Relaxed structures from a DFT study of these cases:
- an O vacancy with added 2 H near the interface of amorphous Al2O3 on β-Ga2O3(-201)
- an O vacancy near the interface of amorphous Al2O3 on β-Ga2O3(-201)

They can include metastable forms and reference structures, such as a clean host or a free molecule. Learned potentials proposed many of the starting structures, and made any amorphous part.

A periodic cell (Al48Ga60H2O161, charge +2), relaxed in HSE06:
271
Lattice="10.5862 0 0 0.3246 10.5813 0 0 0 25.3893" pbc="T T T"
Al 0.462 9.946 0.021
Ga 5.969 8.689 0.11
Ga 3.667 6.669 0.202
Ga 9.874 2.267 0.343
Ga 7.835 0.147 0.421
Ga 1.68 4.247 0.424
O 3.364 4.867 0.823
O 5.437 6.953 0.78
O 7.594 9.088 1.047
O 0.981 2.686 1.088
O 0.388 5.524 1.079
O 4.762 9.955 1.113
O 9.592 0.474 1.184
O 3.881 1.914 1.237
O 6.208 4.016 1.156
O 8.382 6.13 1.171
O 6.65 1.427 1.279
O 2.61 7.69 1.3
O 10.477 8.498 1.329
O 1.845 10.432 1.321
O 8.827 3.377 1.445
Ga 6.447 5.888 1.993
Ga 4.332 3.767 2.064
Ga 3.211 9.284 2.145
Ga 2.075 1.608 2.216
Ga 1.029 7.191 2.236
Ga 8.686 8.031 2.18
Ga 5.071 0.794 2.397
Ga 7.267 2.899 2.468
Ga 9.371 4.951 2.476
Ga 10.836 10.111 2.621
O 4.933 5.316 3.115
O 7.117 7.358 3.147
O 2.764 3.214 3.166
O 3.319 0.396 3.297
O 5.503 2.528 3.333
O 9.879 6.721 3.271
O 7.662 4.625 3.374
O 2.056 6.048 3.443
O 4.274 8.206 3.429
O 1.473 8.841 3.418
O 0.624 1.077 3.487
O 9.249 9.46 3.475
O 6.438 10.274 3.548
O 8.303 1.787 3.646
O 10.508 3.948 3.593
Ga 3.775 6.507 3.918
Ga 1.653 4.366 4.043
Ga 5.984 8.536 3.971
Ga 10.009 2.271 4.115
Ga 7.787 0.113 4.158
Ga 3.188 0.526 5.136
Ga 9.743 6.893 5.129
Ga 5.367 2.656 5.166
Ga 7.557 4.759 5.205
Ga 1.365 8.968 5.243
O 4.879 0.985 5.758
O 7.04 3.087 5.818
O 9.246 5.224 5.755
O 0.826 7.303 5.769
O 3.047 9.454 5.771
O 1.486 4.502 5.925
O 6.415 5.965 5.942
O 3.659 6.622 5.853
O 5.868 8.701 5.883
O 7.646 0.296 6.032
O 2.059 1.716 5.958
O 9.879 2.387 5.987
O 4.229 3.841 5.955
O 8.608 8.067 5.986
O 10.781 10.172 6.024
Ga 8.184 2.048 6.945
Ga 2.65 3.273 6.928
Ga 4.836 5.418 6.895
Ga 1.893 6.242 6.941
Ga 4.074 8.35 6.933
Ga 6.218 10.382 6.861
Ga 0.524 1.139 6.974
Ga 10.291 4.163 6.98
Ga 7.057 7.47 6.954
Ga 9.229 9.591 7.014
O 9.26 0.792 8.04
O 0.898 2.904 7.982
O 8.725 3.569 8.015
O 3.107 5.036 7.977
O 0.357 5.66 8.015
O 5.284 7.155 7.962
O 2.527 7.778 7.966
O 7.45 9.281 8.021
O 4.72 9.902 7.968
O 6.472 1.514 8.13
O 1.534 0.073 8.236
O 3.662 2.205 8.184
O 5.892 4.394 8.188
O 8.087 6.438 8.238
O 10.261 8.54 8.265
Ga 3.239 0.505 8.751
Ga 5.233 2.835 8.772
Ga 7.587 4.77 8.802
Ga 9.791 6.848 8.795
Ga 1.387 8.961 8.774
H 6.733 1.069 8.947
Ga 0.794 3.051 9.836
Ga 2.965 5.187 9.838
Ga 5.18 7.263 9.824
Ga 9.259 0.873 9.901
Ga 7.408 9.302 9.891
O 0.348 1.36 10.413
O 2.492 3.493 10.379
O 4.667 5.603 10.412
O 6.874 7.655 10.432
O 9.069 9.794 10.474
O 3.182 0.653 10.62
O 5.253 2.83 10.619
O 10.216 4.214 10.648
O 4.055 8.459 10.635
O 1.294 9.092 10.638
O 5.985 0.018 10.657
O 8.043 2.018 10.714
O 7.468 4.852 10.675
O 1.834 6.356 10.677
O 9.682 6.971 10.667
Ga 1.395 0.273 11.629
Ga 6.391 1.657 11.6
Ga 4.682 9.998 11.636
Ga 3.498 2.453 11.66
Ga 8.679 3.646 11.68
Ga 5.68 4.588 11.716
Ga 0.276 5.752 11.693
Ga 7.915 6.609 11.714
Ga 2.49 7.879 11.672
Ga 10.143 8.696 11.673
O 1.996 1.816 12.628
O 4.127 3.977 12.648
O 10.724 10.277 12.609
O 4.801 1.185 12.699
O 6.924 3.252 12.728
O 6.336 6.082 12.701
O 8.556 8.172 12.652
O 2.908 9.624 12.667
O 9.71 2.53 12.836
O 1.313 4.666 12.847
O 9.123 5.401 12.768
O 0.705 7.535 12.8
O 5.76 8.939 12.828
H 7.691 0.283 12.948
O 3.495 6.854 12.946
Ga 9.279 0.852 13.398
Ga 0.821 2.997 13.4
Ga 2.97 5.167 13.472
Ga 5.183 7.302 13.472
Ga 7.435 9.297 13.481
Al 2.796 9.735 14.449
Al 4.689 1.197 14.532
Al 6.914 3.364 14.556
Al 9.155 5.504 14.604
Al 0.572 7.648 14.63
O 6.352 1.704 14.916
O 4.463 10.14 14.909
O 8.573 3.877 15.041
O 1.298 0.26 15.124
O 0.203 5.974 15.11
O 9.073 0.952 15.188
O 0.742 2.91 15.217
O 5.691 4.512 15.204
O 2.171 8.246 15.172
O 2.894 5.046 15.268
O 8.023 6.686 15.304
O 5.365 7.38 15.307
O 7.284 9.505 15.271
O 3.55 2.303 15.351
O 9.983 8.761 15.413
Al 6.452 6.063 15.916
Al 1.861 1.712 16.008
Al 4.069 3.894 16.115
Al 7.304 0.691 16.152
Al 9.655 2.762 16.229
Al 5.561 9.056 16.185
Al 10.493 10.355 16.209
Al 1.378 5.166 16.465
Al 8.468 8.291 16.468
O 5.625 0.156 17.022
O 7.953 2.304 16.998
Al 2.338 8.326 16.991
O 0.099 1.384 17.117
O 10.496 4.18 17.187
O 3.954 9.064 17.248
O 1.497 6.796 17.341
O 6.755 8.103 17.347
O 8.715 10.226 17.262
O 2.67 4.183 17.429
O 6.942 5.256 17.389
O 1.045 9.487 17.45
O 2.601 1.044 17.541
O 5.103 3.523 17.665
O 9.311 7.187 17.715
Al 4.091 0.154 17.916
Al 6.979 3.406 18.084
Al 1.074 0.453 18.298
Al 8.215 5.935 18.376
Al 3.821 4.116 18.736
Al 0.333 7.403 18.713
Al 7.789 0.506 18.871
Al 10.222 4.096 18.924
O 8.469 4.24 18.967
O 6.635 1.9 19.146
Al 6.624 8.253 19.131
O 10.695 5.736 19.562
O 2.106 7.902 19.607
O 4.377 0.437 19.658
O 4.172 5.561 19.669
O 7.48 6.789 19.729
O 4.918 8.335 19.71
O 7.545 9.609 19.73
O 9.143 0.672 19.916
O 0.466 2.858 19.852
O 10.308 8.578 19.926
O 1.165 0.171 19.959
O 3.486 2.928 19.995
Al 3.605 7.173 20.127
Al 5.223 2.06 20.275
Al 1.939 3.057 20.819
Al 1.236 9.101 20.845
Al 4.414 9.709 20.794
Al 10.529 1.264 20.921
Al 9.068 9.582 20.888
O 5.81 3.711 20.96
Al 5.028 5.292 21.342
Al 0.321 5.806 21.314
Al 7.985 6.48 21.407
O 1.662 4.646 21.665
O 9.238 5.221 21.845
O 4.088 6.854 21.806
O 2.913 9.415 21.759
O 8.653 8.013 21.927
O 10.604 10.226 21.931
O 5.415 1.464 21.968
O 1.562 1.818 21.956
O 0.908 7.307 22
O 6.404 6.233 22.081
O 5.534 9.313 22.088
O 9.492 2.197 22.251
O 8.147 10.516 22.343
Al 6.158 0.056 22.752
Al 5.605 3.126 22.753
O 4.285 4.395 22.758
Al 5.48 7.638 22.824
Al 8.886 3.723 22.908
Al 9.262 0.636 23.22
Al 2.646 4.754 23.162
O 7.186 3.689 23.488
Al 3.099 9.404 23.55
Al 1.729 1.717 23.677
Al 0.973 7.367 23.73
Al 8.623 8.3 23.668
O 6.916 7.969 23.989
O 3.044 0.526 24.1
O 2.05 3.406 24.147
O 2.187 6.123 24.217
O 9.861 7.043 24.245
O 4.26 8.152 24.189
O 1.525 8.945 24.268
O 0.233 1.027 24.368
O 5.264 2.412 24.403
O 9.734 4.138 24.43
O 9.412 9.727 24.419
O 6.185 10.495 24.507
O 8.253 1.674 24.695
Al 4.478 0.972 25.133
Al 6.811 2.874 25.132
Al 9.576 5.662 25.298

A periodic cell (Al48Ga60H2O161, charge +2), relaxed in HSE06:
271
Lattice="10.5862 0 0 0.3246 10.5813 0 0 0 25.3893" pbc="T T T"
Al 0.469 9.937 0.024
Ga 5.977 8.684 0.113
Ga 3.678 6.659 0.211
Ga 7.838 0.145 0.42
Ga 9.88 2.255 0.351
Ga 1.687 4.237 0.431
O 3.371 4.858 0.822
O 5.447 6.947 0.777
O 7.605 9.082 1.036
O 0.987 2.676 1.085
O 0.399 5.518 1.077
O 4.768 9.952 1.105
O 9.597 0.467 1.178
O 3.886 1.91 1.236
O 6.211 4.016 1.158
O 8.395 6.135 1.169
O 6.655 1.43 1.265
O 2.618 7.686 1.296
O 10.487 8.491 1.322
O 1.848 10.425 1.321
O 8.823 3.379 1.426
Ga 6.453 5.887 2.005
Ga 4.339 3.761 2.071
Ga 3.219 9.278 2.148
Ga 2.075 1.601 2.223
Ga 1.038 7.186 2.237
Ga 8.689 8.026 2.182
Ga 5.072 0.791 2.401
Ga 7.27 2.897 2.47
Ga 9.379 4.944 2.472
Ga 10.841 10.107 2.623
O 4.937 5.312 3.117
O 2.763 3.21 3.163
O 7.116 7.362 3.153
O 3.316 0.387 3.293
O 5.505 2.524 3.33
O 9.891 6.711 3.27
O 7.667 4.633 3.362
O 2.063 6.039 3.447
O 4.279 8.198 3.433
O 1.481 8.831 3.414
O 0.621 1.075 3.489
O 9.255 9.45 3.463
O 6.444 10.265 3.528
O 8.31 1.773 3.621
O 10.508 3.935 3.594
Ga 3.782 6.499 3.932
Ga 5.985 8.539 3.999
Ga 7.79 0.103 4.15
Ga 10.002 2.262 4.138
Ga 1.653 4.357 4.051
Ga 3.192 0.518 5.136
Ga 9.759 6.872 5.128
Ga 5.378 2.643 5.174
Ga 7.562 4.756 5.197
Ga 1.384 8.95 5.239
O 4.88 0.968 5.737
O 7.059 3.085 5.778
O 9.252 5.213 5.761
O 0.839 7.29 5.775
O 3.058 9.445 5.776
O 4.231 3.833 5.949
O 1.487 4.488 5.933
O 3.674 6.609 5.862
O 5.871 8.71 5.905
O 7.684 0.248 6.007
O 2.062 1.701 5.974
O 9.86 2.372 6.004
O 6.427 5.952 5.965
O 8.626 8.036 5.99
O 10.8 10.146 6.016
Ga 2.667 3.257 6.938
Ga 4.848 5.386 6.911
Ga 1.902 6.23 6.944
Ga 7.057 7.482 6.948
Ga 4.106 8.35 6.924
Ga 0.499 1.131 6.967
Ga 8.1 2.012 7.008
Ga 10.285 4.136 6.978
Ga 9.235 9.581 6.984
Ga 6.251 10.479 6.959
O 9.292 0.753 8.034
O 6.534 1.439 8.023
O 0.901 2.896 7.986
O 8.731 3.551 8.031
O 3.099 5.031 7.978
O 0.348 5.654 8.029
O 5.288 7.135 7.975
O 2.541 7.771 7.971
O 7.459 9.23 8.013
O 4.721 9.892 8
O 1.519 0.073 8.237
O 3.69 2.214 8.204
O 5.878 4.348 8.215
O 8.067 6.442 8.278
O 10.251 8.54 8.289
Ga 3.223 0.522 8.705
Ga 5.377 2.669 8.714
Ga 1.391 8.955 8.745
Ga 7.575 4.751 8.769
Ga 9.779 6.845 8.792
Ga 0.763 3.033 9.826
Ga 2.958 5.159 9.828
Ga 5.188 7.236 9.817
Ga 7.372 9.335 9.845
Ga 9.203 0.847 9.875
O 0.295 1.348 10.416
O 2.452 3.486 10.394
O 4.646 5.596 10.428
O 6.845 7.701 10.499
O 9.018 9.77 10.544
O 3.136 0.655 10.593
O 5.256 2.792 10.601
O 1.299 9.07 10.631
O 8.036 2.003 10.724
O 10.2 4.209 10.655
O 7.468 4.841 10.661
O 1.826 6.329 10.709
O 9.644 7.003 10.707
O 4.065 8.42 10.665
O 6.269 10.531 10.735
Ga 4.611 10.018 11.537
Ga 1.342 0.284 11.626
Ga 6.393 1.616 11.581
Ga 3.485 2.443 11.626
Ga 7.889 6.54 11.63
Ga 10.204 8.704 11.639
Ga 8.673 3.601 11.668
Ga 5.663 4.533 11.677
Ga 0.263 5.722 11.705
Ga 2.499 7.852 11.669
O 1.988 1.795 12.626
O 4.111 3.956 12.643
O 10.704 10.264 12.628
O 4.774 1.194 12.701
O 6.912 3.261 12.717
O 6.324 6.06 12.663
O 2.895 9.614 12.654
O 9.664 2.485 12.845
O 9.123 5.407 12.768
O 0.661 7.532 12.821
O 1.28 4.631 12.872
O 8.389 8.111 12.853
O 3.493 6.843 12.973
O 5.668 9.046 13.001
Ga 9.067 0.792 13.321
Ga 0.776 2.938 13.395
Ga 7.511 9.746 13.402
Ga 2.947 5.135 13.465
Ga 5.204 7.225 13.485
H 8.407 7.645 13.729
H 5.156 9.534 13.787
Al 2.759 9.754 14.422
Al 4.68 1.278 14.517
Al 6.921 3.38 14.529
Al 9.206 5.448 14.599
Al 0.588 7.642 14.653
O 4.485 10.153 14.812
O 6.343 1.738 14.93
O 8.579 3.859 15.044
O 1.321 0.289 15.139
O 0.229 5.966 15.119
O 9.101 0.978 15.183
O 0.749 2.926 15.218
O 5.708 4.537 15.182
O 8.066 6.691 15.183
O 2.183 8.264 15.166
O 2.911 5.061 15.269
O 5.407 7.39 15.309
O 7.269 9.542 15.252
O 3.551 2.328 15.374
O 10.002 8.777 15.409
Al 6.513 6.068 15.874
Al 1.863 1.751 16.042
Al 7.325 0.705 16.145
Al 4.09 3.928 16.12
Al 10.56 10.392 16.145
Al 9.659 2.738 16.212
Al 5.634 9.051 16.23
Al 1.391 5.161 16.468
Al 8.515 8.403 16.532
O 5.62 0.17 17.012
O 7.97 2.293 17.017
Al 2.361 8.334 16.991
O 0.126 1.395 17.116
O 10.501 4.181 17.185
O 3.983 9.08 17.208
O 7.015 5.277 17.34
O 1.518 6.803 17.33
O 8.718 10.223 17.263
O 2.684 4.181 17.43
O 6.802 8.122 17.36
O 1.067 9.498 17.43
O 2.612 1.048 17.551
O 5.133 3.571 17.66
O 9.337 7.213 17.701
Al 4.101 0.162 17.927
Al 7.004 3.416 18.086
Al 1.078 0.451 18.304
Al 8.254 5.95 18.371
Al 3.839 4.125 18.74
Al 0.361 7.411 18.715
Al 7.803 0.525 18.876
Al 10.233 4.094 18.923
O 8.479 4.25 18.97
O 6.64 1.911 19.144
Al 6.645 8.259 19.153
O 10.703 5.742 19.555
O 2.123 7.91 19.591
O 4.391 0.441 19.663
O 4.186 5.571 19.666
O 7.505 6.793 19.724
O 4.93 8.346 19.697
O 7.563 9.622 19.729
O 0.485 2.861 19.847
O 9.168 0.683 19.904
O 10.324 8.585 19.92
O 1.184 0.17 19.962
O 3.502 2.931 19.989
Al 3.619 7.18 20.128
Al 5.236 2.068 20.283
Al 1.955 3.06 20.82
Al 4.428 9.714 20.8
Al 10.546 1.269 20.927
Al 1.248 9.104 20.853
Al 9.085 9.591 20.894
O 5.821 3.716 20.96
Al 5.04 5.296 21.346
Al 0.333 5.807 21.312
Al 8.002 6.482 21.409
O 1.677 4.65 21.661
O 9.252 5.222 21.837
O 4.106 6.863 21.801
O 2.929 9.413 21.76
O 8.666 8.019 21.925
O 10.617 10.229 21.927
O 5.427 1.468 21.969
O 1.577 1.82 21.955
O 0.924 7.312 21.991
O 6.418 6.238 22.073
O 5.56 9.313 22.077
O 9.507 2.2 22.247
O 8.162 10.531 22.33
Al 6.175 0.06 22.753
Al 5.616 3.128 22.761
O 4.295 4.398 22.757
Al 5.496 7.643 22.827
Al 8.898 3.724 22.911
Al 9.271 0.641 23.227
Al 2.655 4.751 23.167
O 7.198 3.691 23.489
Al 3.112 9.404 23.556
Al 1.74 1.715 23.68
Al 0.988 7.366 23.726
Al 8.636 8.293 23.673
O 6.928 7.966 23.987
O 3.057 0.526 24.097
O 2.058 3.405 24.147
O 2.203 6.127 24.21
O 9.876 7.038 24.237
O 4.277 8.156 24.184
O 1.535 8.944 24.262
O 0.243 1.023 24.364
O 5.276 2.412 24.404
O 9.749 4.145 24.422
O 9.423 9.724 24.41
O 6.198 10.493 24.502
O 8.266 1.669 24.685
Al 4.492 0.97 25.138
Al 6.822 2.872 25.142
Al 9.588 5.661 25.299

A periodic cell (Al48Ga60H2O161, charge +1, net moment 1 μB), relaxed in HSE06:
271
Lattice="10.5862 0 0 0.3246 10.5813 0 0 0 25.3893" pbc="T T T"
Al 0.462 9.941 0.02
Ga 5.969 8.688 0.108
Ga 3.669 6.665 0.204
Ga 9.874 2.261 0.342
Ga 7.834 0.147 0.417
Ga 1.682 4.242 0.428
O 3.369 4.862 0.808
O 5.44 6.949 0.766
O 7.599 9.085 1.03
O 0.983 2.677 1.074
O 6.207 4.016 1.147
O 0.394 5.521 1.064
O 4.763 9.956 1.098
O 9.591 0.473 1.174
O 3.882 1.912 1.228
O 8.386 6.129 1.158
O 6.651 1.432 1.261
O 2.607 7.693 1.284
O 10.481 8.5 1.315
O 1.845 10.43 1.31
O 8.819 3.38 1.421
Ga 6.448 5.887 1.99
Ga 4.334 3.766 2.061
Ga 3.21 9.283 2.144
Ga 2.075 1.606 2.215
Ga 1.032 7.193 2.234
Ga 8.688 8.031 2.175
Ga 5.068 0.795 2.398
Ga 7.267 2.9 2.465
Ga 9.369 4.952 2.471
Ga 10.837 10.112 2.618
O 2.76 3.218 3.147
O 4.932 5.317 3.102
O 7.116 7.36 3.131
O 3.318 0.393 3.288
O 5.503 2.527 3.322
O 9.883 6.722 3.257
O 7.661 4.628 3.361
O 2.062 6.044 3.425
O 4.278 8.2 3.41
O 1.476 8.839 3.407
O 0.623 1.079 3.473
O 9.248 9.46 3.457
O 6.443 10.27 3.527
O 8.308 1.782 3.625
O 10.512 3.942 3.571
Ga 3.777 6.505 3.924
Ga 1.654 4.367 4.044
Ga 5.985 8.534 3.973
Ga 10.01 2.271 4.118
Ga 7.787 0.112 4.157
Ga 3.187 0.527 5.135
Ga 9.743 6.893 5.124
Ga 5.364 2.659 5.163
Ga 7.555 4.762 5.2
Ga 1.367 8.966 5.24
O 4.882 0.983 5.744
O 9.25 5.221 5.74
O 7.043 3.086 5.802
O 3.658 6.624 5.848
O 0.83 7.298 5.755
O 3.051 9.45 5.758
O 2.054 1.719 5.947
O 4.223 3.846 5.94
O 1.482 4.502 5.919
O 6.411 5.971 5.929
O 5.867 8.703 5.875
O 7.648 0.297 6.023
O 9.877 2.388 5.982
O 8.607 8.069 5.973
O 10.78 10.172 6.01
Ga 8.182 2.05 6.944
Ga 2.648 3.272 6.926
Ga 4.836 5.419 6.892
Ga 1.891 6.243 6.943
Ga 4.072 8.352 6.936
Ga 6.219 10.384 6.862
Ga 0.522 1.137 6.973
Ga 10.289 4.165 6.982
Ga 7.057 7.471 6.95
Ga 9.231 9.59 7.009
O 9.265 0.789 8.034
O 0.897 2.904 7.98
O 8.724 3.57 8.012
O 3.105 5.035 7.974
O 0.355 5.663 8.014
O 5.283 7.154 7.96
O 2.525 7.779 7.965
O 7.452 9.278 8.015
O 4.719 9.902 7.967
O 6.476 1.514 8.121
O 1.533 0.074 8.236
O 3.661 2.205 8.181
O 5.889 4.395 8.185
O 8.085 6.439 8.237
O 10.26 8.54 8.265
Ga 3.238 0.506 8.757
Ga 5.234 2.833 8.777
Ga 7.585 4.77 8.806
Ga 9.788 6.849 8.801
Ga 1.387 8.962 8.779
H 6.758 1.074 8.934
Ga 0.792 3.05 9.834
Ga 2.963 5.186 9.836
Ga 5.181 7.263 9.822
Ga 9.256 0.872 9.897
Ga 7.406 9.305 9.888
O 0.344 1.36 10.426
O 2.487 3.494 10.391
O 4.663 5.605 10.422
O 6.872 7.658 10.444
O 9.067 9.793 10.487
O 3.176 0.655 10.631
O 5.248 2.834 10.629
O 4.052 8.456 10.645
O 1.29 9.092 10.649
O 5.98 0.014 10.674
O 8.044 2.018 10.725
O 10.216 4.213 10.658
O 7.465 4.856 10.685
O 1.833 6.353 10.689
O 9.68 6.972 10.677
Ga 1.392 0.273 11.634
Ga 6.387 1.657 11.599
Ga 4.679 9.996 11.636
Ga 3.494 2.452 11.667
Ga 8.677 3.644 11.68
Ga 5.677 4.589 11.721
Ga 0.274 5.75 11.695
Ga 7.913 6.609 11.72
Ga 2.49 7.877 11.674
Ga 10.141 8.696 11.68
O 1.996 1.812 12.648
O 10.726 10.274 12.63
O 4.797 1.188 12.712
O 6.921 3.253 12.74
O 4.125 3.976 12.666
O 6.337 6.078 12.721
O 8.558 8.166 12.672
O 2.905 9.623 12.678
O 9.121 5.401 12.782
O 0.703 7.534 12.811
O 5.75 8.942 12.847
O 9.702 2.537 12.854
O 1.305 4.67 12.865
H 7.689 0.279 12.97
O 3.488 6.857 12.963
Ga 9.271 0.854 13.396
Ga 0.817 2.997 13.404
Ga 2.967 5.167 13.476
Ga 5.181 7.3 13.477
Ga 7.431 9.299 13.479
Al 4.686 1.199 14.534
Al 2.795 9.734 14.452
Al 6.91 3.365 14.556
Al 9.153 5.502 14.609
Al 0.571 7.646 14.63
O 6.349 1.707 14.934
O 4.459 10.145 14.929
O 1.297 0.253 15.142
O 8.566 3.878 15.061
O 0.2 5.976 15.125
O 9.074 0.954 15.195
O 0.741 2.907 15.226
O 5.688 4.51 15.217
O 2.169 8.245 15.18
O 2.891 5.046 15.277
O 8.024 6.683 15.32
O 5.362 7.379 15.319
O 7.284 9.502 15.277
O 3.549 2.302 15.364
O 9.985 8.759 15.421
Al 6.45 6.061 15.92
Al 1.862 1.712 16.013
Al 4.068 3.895 16.118
Al 7.308 0.685 16.152
Al 9.654 2.756 16.231
Al 5.562 9.055 16.187
Al 10.5 10.354 16.206
Al 1.376 5.165 16.466
Al 8.469 8.291 16.467
O 5.631 0.15 17.037
O 7.958 2.293 17.019
Al 2.339 8.324 16.992
O 0.099 1.381 17.126
O 10.495 4.178 17.193
O 3.954 9.06 17.257
O 8.717 10.221 17.265
O 2.667 4.182 17.437
O 6.936 5.256 17.398
O 1.501 6.793 17.35
O 6.758 8.102 17.353
O 2.6 1.042 17.548
O 1.043 9.479 17.459
O 5.102 3.519 17.674
O 9.312 7.188 17.72
Al 4.09 0.151 17.918
Al 6.979 3.405 18.089
Al 1.073 0.447 18.3
Al 8.213 5.938 18.377
Al 3.821 4.116 18.739
Al 0.333 7.407 18.712
Al 7.792 0.512 18.863
Al 10.222 4.099 18.927
O 8.469 4.245 18.973
Al 6.627 8.259 19.132
O 6.636 1.903 19.155
O 10.699 5.738 19.564
O 2.108 7.904 19.613
O 4.374 0.439 19.66
O 4.173 5.563 19.669
O 7.481 6.793 19.731
O 4.921 8.337 19.711
O 7.547 9.615 19.729
O 9.147 0.675 19.91
O 0.466 2.862 19.855
O 10.308 8.58 19.927
O 1.167 0.172 19.962
O 3.486 2.931 20.001
Al 3.607 7.175 20.126
Al 5.222 2.062 20.275
Al 1.938 3.06 20.822
Al 1.236 9.101 20.848
Al 4.415 9.71 20.794
Al 10.53 1.266 20.92
Al 9.068 9.588 20.886
O 5.81 3.713 20.959
Al 5.029 5.293 21.343
Al 0.322 5.809 21.315
Al 7.986 6.484 21.407
O 1.663 4.65 21.666
O 9.238 5.224 21.84
O 4.092 6.856 21.804
O 2.917 9.417 21.76
O 8.653 8.017 21.926
O 10.605 10.228 21.928
O 5.414 1.466 21.965
O 1.564 1.819 21.956
O 0.908 7.311 21.998
O 6.405 6.234 22.08
O 5.542 9.315 22.08
O 9.493 2.199 22.243
O 8.149 10.526 22.332
Al 6.162 0.059 22.747
Al 5.606 3.126 22.754
O 4.286 4.396 22.757
Al 5.482 7.642 22.823
Al 8.886 3.723 22.903
Al 9.262 0.639 23.22
Al 2.648 4.755 23.164
O 7.188 3.689 23.484
Al 3.101 9.406 23.551
Al 1.731 1.718 23.679
Al 0.977 7.367 23.73
Al 8.626 8.296 23.671
O 6.917 7.969 23.983
O 3.048 0.528 24.095
O 2.052 3.406 24.144
O 2.193 6.129 24.207
O 9.864 7.04 24.238
O 4.265 8.158 24.181
O 1.526 8.947 24.26
O 0.234 1.025 24.36
O 5.268 2.41 24.398
O 9.74 4.141 24.415
O 9.415 9.725 24.409
O 6.189 10.495 24.498
O 8.257 1.669 24.68
Al 4.484 0.968 25.134
Al 6.814 2.871 25.135
Al 9.58 5.657 25.293
